Relaxed structures: P63mc ZnS(0001)A [4H polytype] on P-6m2 GaSe(0001)

4 cells of ZnS(0001)A on 4 of GaSe(0001), with [1-210] along [11-20]; the film is strained by −0.9% and −0.9% in the plane and +0.7% along its normal. The learned potential PET-MAD placed the film on the substrate, for up to three pairs of terminations. DFT then relaxed up to 6 Å on each side of the interface, with the rest of the substrate held and the rest of the film rigid, and the same atoms of each slab alone.

The interface (32 Ga, 32 S, 32 Se and 32 Zn atoms), relaxed in r2SCAN+rVV10:
128
Lattice="7.5196 0 0 -3.7598 6.5122 0 0 0 69.12" pbc="T T F"
Se 1.879 1.089 6.674
Se 5.638 1.089 6.674
Se -0.001 4.345 6.674
Se 3.759 4.345 6.674
Ga 3.757 0.003 7.836
Ga 7.517 0.003 7.836
Ga 1.877 3.259 7.836
Ga 5.637 3.259 7.836
Ga 0.001 0 10.277
Ga 3.761 0 10.277
Ga -1.879 3.256 10.277
Ga 1.881 3.256 10.277
Se 1.88 1.085 11.438
Se 5.64 1.085 11.438
Se 0 4.341 11.438
Se 3.76 4.341 11.438
Se 0 0 14.705
Se 3.76 0 14.705
Se -1.88 3.256 14.705
Se 1.88 3.256 14.705
Ga 0 2.171 15.862
Ga 3.76 2.171 15.862
Ga -1.88 5.427 15.862
Ga 1.88 5.427 15.862
Ga 0 2.171 18.293
Ga 3.76 2.171 18.293
Ga -1.88 5.427 18.293
Ga 1.88 5.427 18.293
Se 0 0 19.451
Se 3.76 0 19.451
Se -1.88 3.256 19.451
Se 1.88 3.256 19.451
Se 1.88 1.085 22.718
Se 5.64 1.085 22.718
Se 0 4.341 22.718
Se 3.76 4.341 22.718
Ga 0 0 23.876
Ga 3.76 0 23.876
Ga -1.88 3.256 23.876
Ga 1.88 3.256 23.876
Ga 0 0 26.308
Ga 3.76 0 26.308
Ga -1.88 3.256 26.308
Ga 1.88 3.256 26.308
Se 1.88 1.085 27.466
Se 5.64 1.085 27.466
Se 0 4.341 27.466
Se 3.76 4.341 27.466
Se 0 0 30.733
Se 3.76 0 30.733
Se -1.88 3.256 30.733
Se 1.88 3.256 30.733
Ga 0 2.168 31.896
Ga 3.758 2.171 31.861
Ga -1.882 5.428 31.895
Ga 1.882 5.428 31.896
Ga -0.001 2.171 34.338
Ga 3.753 2.173 34.261
Ga -1.881 5.427 34.337
Ga 1.877 5.426 34.339
Se 3.757 0.037 35.457
Se 7.518 0 35.511
Se 1.906 3.24 35.466
Se 5.605 3.237 35.453
S -0.066 4.362 38.076
Zn -1.74 3.398 39.484
Zn 1.602 3.397 39.486
Zn -0.069 6.292 39.486
S 3.689 2.192 39.963
Zn 7.449 0.022 40.349
S -0.071 2.2 40.623
S -1.943 5.444 40.621
S 1.803 5.444 40.624
Zn 3.685 2.193 42.439
Zn -0.075 2.178 42.923
Zn -1.968 5.456 42.921
Zn 1.818 5.456 42.924
S 1.874 1.147 43.585
S 5.495 1.148 43.586
S 3.685 4.284 43.586
S -0.075 4.364 43.648
Zn 1.804 1.108 45.929
Zn 5.564 1.108 45.929
Zn -0.076 4.364 45.929
Zn 3.684 4.364 45.929
S -0.076 2.193 46.731
S 3.684 2.193 46.731
S -1.956 5.449 46.731
S 1.804 5.449 46.731
Zn -0.076 2.193 49.052
Zn 3.684 2.193 49.052
Zn -1.956 5.449 49.052
Zn 1.804 5.449 49.052
S 3.684 0.022 49.854
S 7.444 0.022 49.854
S 1.804 3.278 49.854
S 5.564 3.278 49.854
Zn 3.684 0.022 52.183
Zn 7.444 0.022 52.183
Zn 1.804 3.279 52.183
Zn 5.564 3.279 52.183
S -0.076 2.193 52.985
S 3.684 2.193 52.985
S -1.956 5.449 52.985
S 1.804 5.449 52.985
Zn -0.077 2.193 55.305
Zn 3.683 2.193 55.305
Zn -1.956 5.449 55.305
Zn 1.803 5.449 55.305
S 1.803 1.108 56.108
S 5.563 1.108 56.108
S -0.076 4.364 56.108
S 3.683 4.364 56.108
Zn 1.799 1.089 58.436
Zn 5.559 1.107 58.428
Zn -0.097 4.372 58.436
Zn 3.698 4.374 58.436
S -0.066 2.201 59.244
S 3.664 2.201 59.243
S 1.8 5.43 59.242
S -1.959 5.45 59.22
Zn -0.454 1.98 61.508
Zn 4.048 1.982 61.507
Zn 1.798 5.879 61.505
Zn -1.962 5.453 61.56
S 3.643 0.004 62.456
S 7.474 0.003 62.461
S 5.558 3.324 62.459

The strained slab of P63mc ZnS(0001)A [4H polytype] alone (32 S and 32 Zn atoms), relaxed in r2SCAN+rVV10:
64
Lattice="7.5196 0 0 -3.7598 6.5122 0 0 0 38.4" pbc="T T F"
S -0.086 4.373 6.972
Zn -1.74 3.416 8.422
Zn 1.567 3.415 8.422
Zn -0.086 6.282 8.424
S 3.673 2.201 8.908
Zn 7.433 0.029 9.331
S -0.087 2.212 9.571
S 1.783 5.449 9.571
S -1.956 5.45 9.57
Zn 3.673 2.197 11.379
Zn -0.087 2.184 11.874
Zn -1.978 5.46 11.873
Zn 1.805 5.459 11.874
S 1.862 1.152 12.533
S 5.484 1.151 12.533
S 3.673 4.287 12.533
S -0.087 4.368 12.599
Zn 1.793 1.109 14.877
Zn 5.553 1.109 14.877
Zn -0.087 4.365 14.877
Zn 3.673 4.365 14.877
S -0.087 2.194 15.679
S 3.673 2.194 15.679
S -1.967 5.45 15.679
S 1.793 5.45 15.679
Zn -0.087 2.194 17.999
Zn 3.673 2.194 17.999
Zn -1.967 5.45 17.999
Zn 1.793 5.45 17.999
S 3.673 0.023 18.802
S 7.433 0.023 18.802
S 1.793 3.28 18.802
S 5.553 3.28 18.802
Zn 3.673 0.024 21.131
Zn 7.433 0.024 21.131
Zn 1.793 3.28 21.131
Zn 5.553 3.28 21.131
S -0.087 2.195 21.933
S 3.673 2.195 21.933
S -1.967 5.451 21.933
S 1.793 5.451 21.933
Zn -0.087 2.194 24.253
Zn 3.672 2.194 24.253
Zn -1.967 5.45 24.253
Zn 1.792 5.45 24.253
S 1.792 1.109 25.056
S 5.552 1.109 25.056
S -0.088 4.365 25.056
S 3.672 4.365 25.056
Zn 1.788 1.09 27.384
Zn 5.548 1.108 27.376
Zn -0.108 4.373 27.384
Zn 3.687 4.375 27.383
S -0.077 2.202 28.191
S 3.653 2.203 28.19
S 1.789 5.431 28.19
S -1.97 5.452 28.167
Zn -0.465 1.982 30.455
Zn 4.037 1.983 30.454
Zn -1.973 5.454 30.507
Zn 1.787 5.881 30.453
S 3.632 0.006 31.403
S 7.463 0.004 31.409
S 5.547 3.325 31.406

The interface (32 Ga, 32 S, 32 Se and 32 Zn atoms), relaxed in r2SCAN+rVV10:
128
Lattice="7.5196 0 0 -3.7598 6.5122 0 0 0 69.12" pbc="T T F"
Se 1.879 1.089 6.656
Se 5.638 1.089 6.656
Se -0.001 4.345 6.656
Se 3.759 4.345 6.656
Ga 3.757 0.003 7.818
Ga 7.517 0.003 7.818
Ga 1.877 3.259 7.818
Ga 5.637 3.259 7.818
Ga 0.001 0 10.259
Ga 3.761 0 10.259
Ga -1.879 3.256 10.259
Ga 1.881 3.256 10.259
Se 1.88 1.085 11.419
Se 5.64 1.085 11.419
Se 0 4.341 11.419
Se 3.76 4.341 11.419
Se 0 0 14.686
Se 3.76 0 14.686
Se -1.88 3.256 14.686
Se 1.88 3.256 14.686
Ga 0 2.171 15.844
Ga 3.76 2.171 15.844
Ga -1.88 5.427 15.844
Ga 1.88 5.427 15.844
Ga 0 2.171 18.275
Ga 3.76 2.171 18.275
Ga -1.88 5.427 18.275
Ga 1.88 5.427 18.275
Se 0 0 19.432
Se 3.76 0 19.432
Se -1.88 3.256 19.432
Se 1.88 3.256 19.432
Se 1.88 1.085 22.699
Se 5.64 1.085 22.699
Se 0 4.341 22.699
Se 3.76 4.341 22.699
Ga 0 0 23.857
Ga 3.76 0 23.857
Ga -1.88 3.256 23.857
Ga 1.88 3.256 23.857
Ga 0 0 26.289
Ga 3.76 0 26.289
Ga -1.88 3.256 26.289
Ga 1.88 3.256 26.289
Se 1.88 1.085 27.448
Se 5.64 1.085 27.448
Se 0 4.341 27.448
Se 3.76 4.341 27.448
Se 0 0 30.714
Se 3.76 0 30.714
Se -1.88 3.256 30.714
Se 1.88 3.256 30.714
Ga 0.001 2.171 31.843
Ga 3.76 2.169 31.877
Ga -1.878 5.428 31.877
Ga 1.878 5.428 31.878
Ga 0.007 2.17 34.243
Ga 3.763 2.171 34.319
Ga -1.877 5.427 34.318
Ga 1.883 5.426 34.32
Se 0.003 0.034 35.441
Se -1.844 3.237 35.436
Se 1.855 3.239 35.444
Se 3.763 0 35.491
S 3.802 4.331 38.073
Zn 2.134 3.367 39.485
Zn 5.473 3.367 39.484
Zn 3.805 6.258 39.486
S 0.045 2.16 39.967
Zn 0.046 6.501 40.376
S 3.805 2.172 40.628
S -1.844 5.41 40.627
S 1.936 5.41 40.63
Zn 0.047 2.161 42.442
Zn 3.808 2.195 42.933
Zn -1.861 5.4 42.933
Zn 1.957 5.4 42.935
S 0.048 0.072 43.598
S -1.761 3.205 43.598
S 1.857 3.205 43.599
S 0.048 6.502 43.664
Zn -1.832 3.247 45.938
Zn 1.928 3.247 45.938
Zn -3.712 6.503 45.938
Zn 0.048 6.503 45.938
S 1.928 1.076 46.74
S 5.688 1.076 46.74
S 0.048 4.332 46.74
S 3.808 4.332 46.74
Zn 1.928 1.076 49.069
Zn 5.688 1.076 49.069
Zn 0.048 4.332 49.069
Zn 3.808 4.332 49.069
S -1.832 3.247 49.871
S 1.928 3.247 49.871
S -3.712 6.503 49.871
S 0.048 6.503 49.871
Zn -1.832 3.247 52.191
Zn 1.928 3.247 52.191
Zn -3.712 6.503 52.191
Zn 0.048 6.503 52.191
S 0.048 2.162 52.994
S 3.807 2.162 52.994
S -1.832 5.418 52.994
S 1.928 5.418 52.994
Zn 0.048 2.162 55.322
Zn 3.808 2.162 55.322
Zn -1.832 5.418 55.322
Zn 1.928 5.418 55.322
S -1.832 3.247 56.125
S 1.928 3.247 56.125
S -3.712 6.503 56.125
S 0.048 6.503 56.125
Zn -1.824 3.254 58.445
Zn 1.914 3.253 58.445
Zn 0.045 6.49 58.445
Zn -3.715 6.503 58.458
S 0.045 4.333 59.222
S 1.923 1.075 59.259
S 5.687 1.075 59.257
S 3.804 4.335 59.26
Zn 2.294 1.292 61.53
Zn 5.313 1.287 61.528
Zn 3.802 3.905 61.531
Zn 0.04 4.332 61.57
S -1.8 3.267 62.48
S 1.883 3.27 62.479
S 0.041 6.459 62.479

The strained slab of P63mc ZnS(0001)A [4H polytype] alone (32 S and 32 Zn atoms), relaxed in r2SCAN+rVV10:
64
Lattice="7.5196 0 0 -3.7598 6.5122 0 0 0 38.4" pbc="T T F"
S 3.816 4.335 6.961
Zn 2.164 3.38 8.413
Zn 5.468 3.379 8.413
Zn 3.816 6.242 8.414
S 0.056 2.164 8.9
Zn 0.056 6.505 9.355
S 3.815 2.179 9.567
S -1.837 5.411 9.567
S 1.95 5.411 9.567
Zn 0.055 2.162 11.368
Zn 3.814 2.201 11.876
Zn -1.859 5.398 11.875
Zn 1.969 5.398 11.875
S 0.055 0.076 12.538
S -1.752 3.205 12.538
S 1.861 3.205 12.538
S 0.055 6.503 12.599
Zn -1.826 3.247 14.875
Zn 1.934 3.247 14.875
Zn -3.706 6.503 14.875
Zn 0.054 6.503 14.875
S 1.934 1.076 15.678
S 5.694 1.076 15.678
S 0.054 4.332 15.678
S 3.814 4.332 15.678
Zn 1.934 1.076 18.007
Zn 5.694 1.076 18.007
Zn 0.054 4.332 18.007
Zn 3.814 4.332 18.007
S -1.826 3.247 18.809
S 1.934 3.247 18.809
S -3.706 6.503 18.809
S 0.054 6.503 18.809
Zn -1.826 3.247 21.129
Zn 1.933 3.247 21.129
Zn -3.706 6.503 21.129
Zn 0.054 6.503 21.129
S 0.053 2.162 21.932
S 3.813 2.162 21.932
S -1.826 5.418 21.932
S 1.933 5.418 21.932
Zn 0.054 2.161 24.26
Zn 3.814 2.161 24.26
Zn -1.826 5.418 24.26
Zn 1.934 5.418 24.26
S -1.826 3.247 25.062
S 1.934 3.247 25.062
S -3.706 6.503 25.062
S 0.054 6.503 25.062
Zn -1.818 3.254 27.382
Zn 1.92 3.253 27.383
Zn -3.709 6.503 27.395
Zn 0.051 6.49 27.383
S 1.929 1.075 28.197
S 5.693 1.075 28.195
S 0.051 4.333 28.159
S 3.81 4.335 28.198
Zn 2.299 1.292 30.468
Zn 5.319 1.287 30.466
Zn 3.808 3.905 30.468
Zn 0.046 4.332 30.507
S -1.794 3.267 31.417
S 1.889 3.27 31.417
S 0.047 6.459 31.417

The interface (32 Ga, 32 S, 32 Se and 32 Zn atoms), relaxed in r2SCAN+rVV10:
128
Lattice="7.5196 0 0 -3.7598 6.5122 0 0 0 69.12" pbc="T T F"
Se -0.001 0.003 6.664
Se 3.759 0.003 6.664
Se -1.881 3.259 6.664
Se 1.879 3.259 6.664
Ga -0.002 2.173 7.826
Ga 3.758 2.173 7.826
Ga -1.882 5.429 7.826
Ga 1.878 5.429 7.826
Ga 0.001 2.171 10.267
Ga 3.761 2.171 10.267
Ga -1.879 5.427 10.267
Ga 1.881 5.427 10.267
Se 0 0 11.428
Se 3.76 0 11.428
Se -1.88 3.256 11.428
Se 1.88 3.256 11.428
Se 1.88 1.085 14.695
Se 5.64 1.085 14.695
Se 0 4.341 14.695
Se 3.76 4.341 14.695
Ga 0 0 15.853
Ga 3.76 0 15.853
Ga -1.88 3.256 15.853
Ga 1.88 3.256 15.853
Ga 0 0 18.285
Ga 3.76 0 18.285
Ga -1.88 3.256 18.285
Ga 1.88 3.256 18.285
Se 1.88 1.085 19.443
Se 5.64 1.085 19.443
Se 0 4.341 19.443
Se 3.76 4.341 19.443
Se 0 0 22.71
Se 3.76 0 22.71
Se -1.88 3.256 22.71
Se 1.88 3.256 22.71
Ga 0 2.171 23.867
Ga 3.76 2.171 23.867
Ga -1.88 5.427 23.867
Ga 1.88 5.427 23.867
Ga 0 2.171 26.298
Ga 3.76 2.171 26.298
Ga -1.88 5.427 26.298
Ga 1.88 5.427 26.298
Se 0 0 27.456
Se 3.76 0 27.456
Se -1.88 3.256 27.456
Se 1.88 3.256 27.456
Se 1.88 1.085 30.723
Se 5.64 1.085 30.723
Se 0 4.341 30.723
Se 3.76 4.341 30.723
Ga 7.518 0.001 31.851
Ga -1.878 3.257 31.885
Ga 1.878 3.257 31.886
Ga 0 6.51 31.886
Ga 3.759 0 34.328
Ga 7.514 0.002 34.251
Ga 1.879 3.255 34.327
Ga 5.638 3.256 34.328
Se 1.845 1.065 35.445
Se 3.758 4.379 35.445
Se 5.666 1.069 35.456
Se -0.001 4.34 35.5
S 3.697 2.207 38.067
Zn 2.025 1.244 39.476
Zn 5.363 1.244 39.478
Zn 3.694 4.136 39.477
S 7.452 0.039 39.957
Zn -0.068 4.38 40.368
S 3.692 0.05 40.622
S 1.823 3.288 40.618
S 5.562 3.288 40.622
Zn 7.447 0.039 42.433
Zn 3.686 0.073 42.927
Zn 1.837 3.279 42.924
Zn 5.538 3.279 42.927
S 1.735 1.084 43.59
S 5.638 1.084 43.591
S 3.687 4.463 43.59
S -0.072 4.381 43.656
Zn 1.806 1.125 45.93
Zn 5.566 1.125 45.93
Zn -0.074 4.381 45.93
Zn 3.686 4.381 45.93
S -0.073 2.21 46.732
S 3.686 2.21 46.732
S -1.953 5.466 46.732
S 1.806 5.466 46.732
Zn -0.074 2.211 49.061
Zn 3.686 2.211 49.061
Zn -1.954 5.467 49.061
Zn 1.806 5.467 49.061
S 1.806 1.125 49.863
S 5.566 1.125 49.863
S -0.074 4.381 49.863
S 3.686 4.381 49.863
Zn 1.806 1.125 52.183
Zn 5.566 1.125 52.183
Zn -0.074 4.381 52.183
Zn 3.686 4.381 52.183
S 3.686 0.04 52.986
S 7.446 0.04 52.986
S 1.806 3.296 52.986
S 5.566 3.296 52.986
Zn 3.686 0.04 55.314
Zn 7.446 0.04 55.314
Zn 1.806 3.296 55.314
Zn 5.566 3.296 55.314
S 1.806 1.125 56.117
S 5.566 1.125 56.117
S -0.074 4.381 56.117
S 3.686 4.381 56.117
Zn 1.803 1.125 58.45
Zn 5.563 1.113 58.437
Zn -0.066 4.389 58.437
Zn 3.672 4.388 58.437
S -0.074 2.209 59.249
S 1.803 5.467 59.214
S 3.681 2.209 59.251
S -1.957 5.469 59.252
Zn -0.448 2.421 61.52
Zn 4.052 2.427 61.522
Zn -1.959 5.04 61.523
Zn 1.799 5.467 61.562
S 5.559 1.081 62.471
S -0.042 4.401 62.472
S 3.641 4.405 62.471
